Relaxed structures: P2/c GdTaO4(001) on P2/c Lu2WO6(100)

2 cells of GdTaO4(001) on 1 of Lu2WO6(100), with [100] along [010]; the film is strained by +1.7% and +1.3% in the plane and −0.9% along its normal. The learned potential PET-MAD placed the film on the substrate, for up to three pairs of terminations. DFT then relaxed up to 6 Å on each side of the interface, with the rest of the substrate held and the rest of the film rigid, and the same atoms of each slab alone.

The interface (14 Gd, 24 Lu, 128 O, 14 Ta and 12 W atoms), relaxed in r2SCAN+rVV10:
192
Lattice="5.2086 0 0 0 11.1055 0 0 0 53.76" pbc="T T F"
O 4.827 1.663 6.808
O 0.632 6.899 6.775
Lu 1.063 3.224 7.391
O 3.104 10.812 7.601
O 2.074 5.017 7.825
W 4.008 1.035 8.31
O 2.671 2.423 8.37
W 1.251 6.793 8.365
O 2.709 7.952 8.455
O 5.172 2.927 9.079
O 0.294 8.325 9.106
Lu 1.792 9.831 9.135
O 0.232 0.312 9.212
Lu 3.547 4.454 9.318
O 5.096 5.864 9.354
O 2.907 0.546 10.09
O 2.461 6.074 10.226
Lu 4.006 7.578 10.506
Lu 1.265 1.981 10.641
O 2.453 9.113 11.033
O 2.772 3.499 11.054
O 0.137 3.743 11.686
O 5.092 9.329 11.661
Lu 1.642 5.328 12.045
O 5.039 1.336 12.106
O 0.17 6.928 12.118
Lu 3.568 10.828 12.055
W 3.932 3.013 12.631
W 1.277 8.565 12.631
O 2.504 1.693 12.704
O 2.705 7.246 12.704
O 3.386 4.669 13.279
O 1.823 10.222 13.279
O 0.727 5.125 14.115
O 4.481 10.677 14.115
Lu 0.957 1.065 14.222
Lu 4.252 6.618 14.222
O 4.481 2.559 14.33
O 0.727 8.112 14.33
O 1.823 3.015 15.165
O 3.386 8.568 15.165
O 2.504 0.438 15.74
O 2.705 5.991 15.74
W 1.277 4.671 15.813
W 3.932 10.224 15.813
O 5.023 0.779 16.308
O 0.185 6.331 16.308
Lu 3.568 2.396 16.366
Lu 1.641 7.948 16.366
O 5.043 3.934 16.755
O 0.165 9.486 16.755
O 2.411 4.149 17.393
O 2.797 9.702 17.393
Lu 1.242 0.105 17.823
Lu 3.966 5.658 17.823
O 2.797 1.613 18.254
O 2.411 7.166 18.254
O 0.165 1.829 18.892
O 5.043 7.382 18.892
Lu 1.641 3.367 19.28
O 0.185 4.984 19.339
Lu 3.568 8.92 19.28
O 5.023 10.537 19.339
W 3.932 1.091 19.834
W 1.277 6.644 19.834
O 2.705 5.325 19.907
O 2.504 10.878 19.907
O 3.386 2.748 20.482
O 1.823 8.301 20.482
O 0.727 3.204 21.317
O 4.481 8.757 21.317
Lu 4.252 4.697 21.425
Lu 0.957 10.25 21.425
O 4.481 0.638 21.532
O 0.727 6.191 21.532
O 1.823 1.094 22.368
O 3.386 6.647 22.368
W 1.256 2.737 23.014
O 2.699 4.078 22.975
W 3.954 8.294 23.023
O 2.51 9.617 22.966
O 0.176 4.433 23.52
O 5.038 9.974 23.505
Lu 3.561 0.451 23.57
Lu 1.661 6.036 23.572
O 4.995 2.041 23.907
O 0.227 7.583 23.886
O 2.377 2.209 24.584
O 2.85 7.74 24.604
Lu 3.892 3.768 24.954
Lu 1.295 9.274 25.011
O 2.353 5.323 25.54
O 2.794 10.842 25.469
O 0.117 11.028 26.11
O 5.079 5.499 26.168
O 4.934 8.56 26.33
Lu 1.633 1.319 26.451
O 0.116 2.962 26.472
Lu 3.515 6.967 26.617
O 2.568 3.295 26.936
O 2.523 8.87 26.981
W 3.97 10.04 26.993
W 1.196 4.633 27.107
O 3.148 0.638 27.916
O 2.261 5.802 28.093
Lu 4.102 2.547 28.23
O 0.114 4.371 28.61
O 4.615 9.829 28.641
O 0.627 1.572 29.004
O 4.78 7.009 28.972
O 2.607 3.368 29.541
O 1.911 9.041 29.549
Gd 3.558 5.37 30.125
Ta 0.657 7.912 30.205
Gd 3.33 10.635 30.28
Ta 1.172 2.582 30.469
O 4.82 3.493 31.029
O 4.703 9.038 31.151
O 2.046 6.881 31.299
O 2.249 1.379 31.502
O 4.985 0.839 31.635
O 4.856 6.39 31.675
O 2.096 4.22 31.942
O 2.191 9.87 32.129
Ta 1.026 5.565 32.793
Gd 3.72 2.553 32.866
Gd 3.596 8.083 32.864
Ta 0.986 11.098 32.882
O 5.06 4.363 33.63
O 5.03 9.883 33.68
O 2.376 6.26 34.046
O 2.331 0.73 34.157
O 5.176 1.431 34.235
O 0.008 6.984 34.209
O 2.525 3.357 34.703
O 2.525 8.91 34.703
Ta 1.315 2.161 35.483
Gd 3.923 5.141 35.483
Ta 1.315 7.714 35.483
Gd 3.923 10.694 35.483
O 0.113 3.362 36.263
O 0.113 8.914 36.263
O 0.3 0.704 36.798
O 2.647 1.465 36.792
O 0.3 6.257 36.798
O 2.647 7.017 36.792
O 2.837 4.36 37.325
O 2.837 9.913 37.325
Ta 1.634 0.006 38.106
Gd 4.236 2.579 38.105
Ta 1.634 5.559 38.106
Gd 4.236 8.132 38.105
O 0.427 4.361 38.885
O 0.427 9.914 38.885
O 2.963 0.701 39.413
O 0.614 1.464 39.42
O 2.963 6.254 39.413
O 0.614 7.017 39.42
O 3.152 3.357 39.947
O 3.152 8.91 39.947
Ta 1.942 2.161 40.727
Gd 4.55 5.141 40.727
Ta 1.942 7.714 40.727
Gd 4.55 10.694 40.727
O 0.74 3.362 41.507
O 0.74 8.914 41.507
O 3.287 1.41 41.956
O 3.287 6.963 41.956
O 0.905 0.737 42.083
O 0.905 6.29 42.083
O 3.427 4.293 42.534
O 3.427 9.846 42.534
Gd 4.85 2.527 43.341
Ta 2.268 5.529 43.321
Gd 4.85 8.08 43.341
Ta 2.268 11.082 43.321
O 1.056 4.309 44.118
O 1.056 9.861 44.118
O 3.643 0.774 44.419
O 3.643 6.327 44.419
O 1.153 1.332 44.837
O 1.153 6.885 44.837
O 3.828 3.442 45.211
O 3.828 8.995 45.211
Ta 2.479 2.302 45.942
Gd 5.05 5.148 45.863
Ta 2.479 7.855 45.942
Gd 5.05 10.701 45.863
O 1.358 3.506 46.776
O 1.358 9.058 46.776
O 3.355 1.098 47.005
O 3.355 6.651 47.005

The strained slab of P2/c GdTaO4(001) alone (14 Gd, 56 O and 14 Ta atoms), relaxed in r2SCAN+rVV10:
84
Lattice="5.2086 0 0 0 11.1055 0 0 0 32" pbc="T T F"
O 5.134 1.057 7.059
O 5.134 6.61 7.058
O 1.911 3.436 7.3
O 1.911 8.989 7.299
Ta 0.776 2.255 8.142
Ta 0.776 7.807 8.142
Gd 3.415 5.127 8.158
Gd 3.415 10.679 8.158
O 4.647 3.422 8.845
O 4.647 8.975 8.845
O 2.117 1.307 9.252
O 2.117 6.86 9.252
O 4.85 0.767 9.646
O 4.85 6.32 9.646
O 2.205 4.295 9.953
O 2.205 9.847 9.953
Gd 3.624 2.505 10.742
Gd 3.624 8.058 10.742
Ta 1.007 5.523 10.763
Ta 1.007 11.076 10.763
O 5.066 4.274 11.541
O 5.066 9.827 11.541
O 2.364 0.718 12.003
O 2.364 6.271 12.003
O 5.196 1.39 12.136
O 5.196 6.943 12.136
O 2.532 3.335 12.598
O 2.532 8.888 12.598
Ta 1.322 2.139 13.378
Gd 3.93 5.119 13.378
Ta 1.322 7.692 13.378
Gd 3.93 10.672 13.378
O 0.12 3.34 14.158
O 0.12 8.892 14.158
O 0.307 0.682 14.693
O 2.653 1.443 14.687
O 0.307 6.235 14.693
O 2.653 6.996 14.687
O 2.843 4.338 15.22
O 2.843 9.891 15.22
Gd 4.242 2.557 16
Ta 1.641 5.537 16.001
Gd 4.242 8.11 16
Ta 1.641 11.09 16.001
O 0.434 4.339 16.78
O 0.434 9.892 16.78
O 2.97 0.679 17.308
O 0.621 1.442 17.315
O 2.97 6.232 17.308
O 0.621 6.995 17.315
O 3.159 3.335 17.842
O 3.159 8.888 17.842
Ta 1.949 2.139 18.622
Gd 4.557 5.119 18.622
Ta 1.949 7.692 18.622
Gd 4.557 10.672 18.622
O 0.747 3.34 19.402
O 0.747 8.892 19.402
O 3.293 1.388 19.851
O 3.293 6.941 19.851
O 0.912 0.715 19.978
O 0.912 6.268 19.978
O 3.434 4.271 20.428
O 3.434 9.824 20.428
Gd 4.857 2.505 21.236
Ta 2.275 5.507 21.215
Gd 4.857 8.058 21.236
Ta 2.275 11.06 21.215
O 1.063 4.287 22.013
O 1.063 9.84 22.013
O 3.65 0.752 22.314
O 3.65 6.305 22.314
O 1.159 1.31 22.732
O 1.159 6.863 22.732
O 3.835 3.42 23.106
O 3.835 8.973 23.106
Ta 2.486 2.28 23.837
Gd 5.057 5.126 23.758
Ta 2.486 7.833 23.837
Gd 5.057 10.679 23.758
O 1.364 3.484 24.671
O 1.364 9.036 24.671
O 3.362 1.076 24.9
O 3.362 6.629 24.9

The interface (14 Gd, 24 Lu, 128 O, 14 Ta and 12 W atoms), relaxed in r2SCAN+rVV10:
192
Lattice="5.2086 0 0 0 11.1055 0 0 0 53.76" pbc="T T F"
O 4.794 1.45 6.679
O 4.37 4.449 6.925
Lu 0.748 3.287 7.042
O 1.747 5.357 7.506
O 2.905 10.811 7.501
W 3.883 1.038 8.163
O 2.578 2.432 8.235
O 2.698 7.945 8.453
W 1.388 6.66 8.681
O 0.241 8.171 8.738
Lu 3.655 4.357 8.833
O 5.128 2.796 8.943
Lu 1.645 9.888 9.014
O 0.024 0.209 9.149
O 5.152 5.829 9.569
O 2.737 0.485 9.997
O 2.481 6.039 10.066
Lu 4.029 7.631 10.405
Lu 1.265 2.019 10.451
O 2.819 3.528 10.885
O 2.414 9.063 10.878
O 5.097 9.324 11.447
O 0.186 3.718 11.597
O 5.027 1.335 11.947
Lu 1.634 5.259 11.949
Lu 3.556 10.86 11.875
O 0.186 6.939 11.988
W 3.932 3.013 12.477
W 1.277 8.565 12.477
O 2.504 1.693 12.55
O 2.705 7.246 12.55
O 3.386 4.669 13.125
O 1.823 10.222 13.125
O 0.727 5.125 13.961
O 4.481 10.677 13.961
Lu 0.957 1.065 14.069
Lu 4.252 6.618 14.069
O 4.481 2.559 14.176
O 0.727 8.112 14.176
O 1.823 3.015 15.012
O 3.386 8.568 15.012
O 2.504 0.438 15.586
O 2.705 5.991 15.586
W 1.277 4.671 15.66
W 3.932 10.224 15.66
O 5.023 0.779 16.154
Lu 3.568 2.396 16.213
O 0.185 6.331 16.154
Lu 1.641 7.948 16.213
O 5.043 3.934 16.601
O 0.165 9.486 16.601
O 2.411 4.149 17.239
O 2.797 9.702 17.239
Lu 1.242 0.105 17.67
Lu 3.966 5.658 17.67
O 2.797 1.613 18.1
O 2.411 7.166 18.1
O 0.165 1.829 18.739
O 5.043 7.382 18.739
Lu 1.641 3.367 19.127
Lu 3.568 8.92 19.127
O 0.185 4.984 19.185
O 5.023 10.537 19.185
W 3.932 1.091 19.68
W 1.277 6.644 19.68
O 2.705 5.325 19.753
O 2.504 10.878 19.753
O 3.386 2.748 20.328
O 1.823 8.301 20.328
O 0.727 3.204 21.163
O 4.481 8.757 21.163
Lu 4.252 4.697 21.271
Lu 0.957 10.25 21.271
O 4.481 0.638 21.378
O 0.727 6.191 21.378
O 1.823 1.094 22.214
O 3.386 6.647 22.214
O 2.698 4.083 22.809
O 2.514 9.613 22.785
W 1.276 2.742 22.852
W 3.937 8.298 22.862
Lu 3.573 0.44 23.42
O 0.17 4.423 23.383
Lu 1.653 6.033 23.421
O 5.043 9.959 23.354
O 5.07 2.008 23.819
O 0.164 7.548 23.793
O 2.457 2.214 24.394
O 2.786 7.743 24.426
Lu 3.927 3.76 24.852
Lu 1.229 9.259 24.917
O 2.752 10.796 25.269
O 2.351 5.293 25.376
O 0.073 11.018 26.064
Lu 1.616 1.33 26.156
O 5.094 5.493 26.236
O 4.883 8.573 26.247
Lu 3.473 6.983 26.35
O 0.109 2.957 26.39
O 2.557 3.281 26.791
O 2.468 8.839 26.838
W 3.877 10.055 26.929
W 1.271 4.64 27.089
O 3.056 0.671 27.662
O 2.351 5.84 27.929
Lu 4.107 2.486 28.097
O 4.452 9.823 28.588
O 0.334 4.207 28.696
O 5.05 7.042 29.318
O 0.264 1.562 29.371
O 2.788 3.479 29.393
O 1.807 9.403 29.354
Gd 3.748 5.423 30.226
Ta 0.941 8.157 30.322
Ta 1.288 2.788 30.36
Gd 3.433 10.656 30.396
O 2.318 7.01 30.988
O 2.311 1.444 31.142
O 5.034 3.497 31.506
O 4.834 9.027 31.512
O 2.208 4.149 31.778
O 2.093 9.587 31.891
O 4.772 0.521 32.126
O 4.863 6.13 32.101
Gd 3.438 2.334 32.946
Ta 0.792 4.867 32.941
Gd 3.338 7.866 32.949
Ta 0.744 10.438 32.982
O 1.96 6.096 33.733
O 1.928 0.556 33.753
O 4.647 4.136 34.198
O 4.629 9.682 34.231
O 1.806 3.432 34.303
O 1.806 8.992 34.355
O 4.476 1.5 34.798
O 4.476 7.052 34.798
Ta 0.477 2.695 35.577
Gd 3.078 5.268 35.578
Ta 0.477 8.248 35.577
Gd 3.078 10.821 35.578
O 1.68 1.495 36.357
O 1.68 7.048 36.357
O 4.355 3.392 36.886
O 1.492 4.152 36.892
O 4.355 8.944 36.886
O 1.492 9.705 36.892
O 4.165 0.496 37.42
O 4.165 6.049 37.42
Gd 2.766 2.278 38.199
Ta 0.159 4.85 38.2
Gd 2.766 7.83 38.199
Ta 0.159 10.403 38.2
O 1.366 0.496 38.98
O 1.366 6.048 38.98
O 1.178 3.392 39.515
O 4.038 4.155 39.508
O 1.178 8.945 39.515
O 4.038 9.708 39.508
O 3.849 1.5 40.042
O 3.849 7.052 40.042
Ta 5.059 2.695 40.822
Gd 2.451 5.268 40.822
Ta 5.059 8.248 40.822
Gd 2.451 10.821 40.822
O 1.053 1.495 41.602
O 1.053 7.048 41.602
O 3.715 3.446 42.05
O 3.715 8.999 42.05
O 0.887 4.12 42.178
O 0.887 9.672 42.178
O 3.574 0.563 42.628
O 3.574 6.116 42.628
Gd 2.151 2.329 43.436
Ta 4.733 4.88 43.415
Gd 2.151 7.882 43.436
Ta 4.733 10.433 43.415
O 0.736 0.548 44.213
O 0.736 6.1 44.213
O 3.358 4.082 44.514
O 3.358 9.635 44.514
O 0.64 3.524 44.931
O 0.64 9.077 44.931
O 3.173 1.414 45.305
O 3.173 6.967 45.305
Ta 4.522 2.554 46.036
Gd 1.951 5.261 45.958
Ta 4.522 8.107 46.036
Gd 1.951 10.814 45.958
O 0.435 1.351 46.87
O 0.435 6.904 46.87
O 3.646 3.758 47.1
O 3.646 9.311 47.1
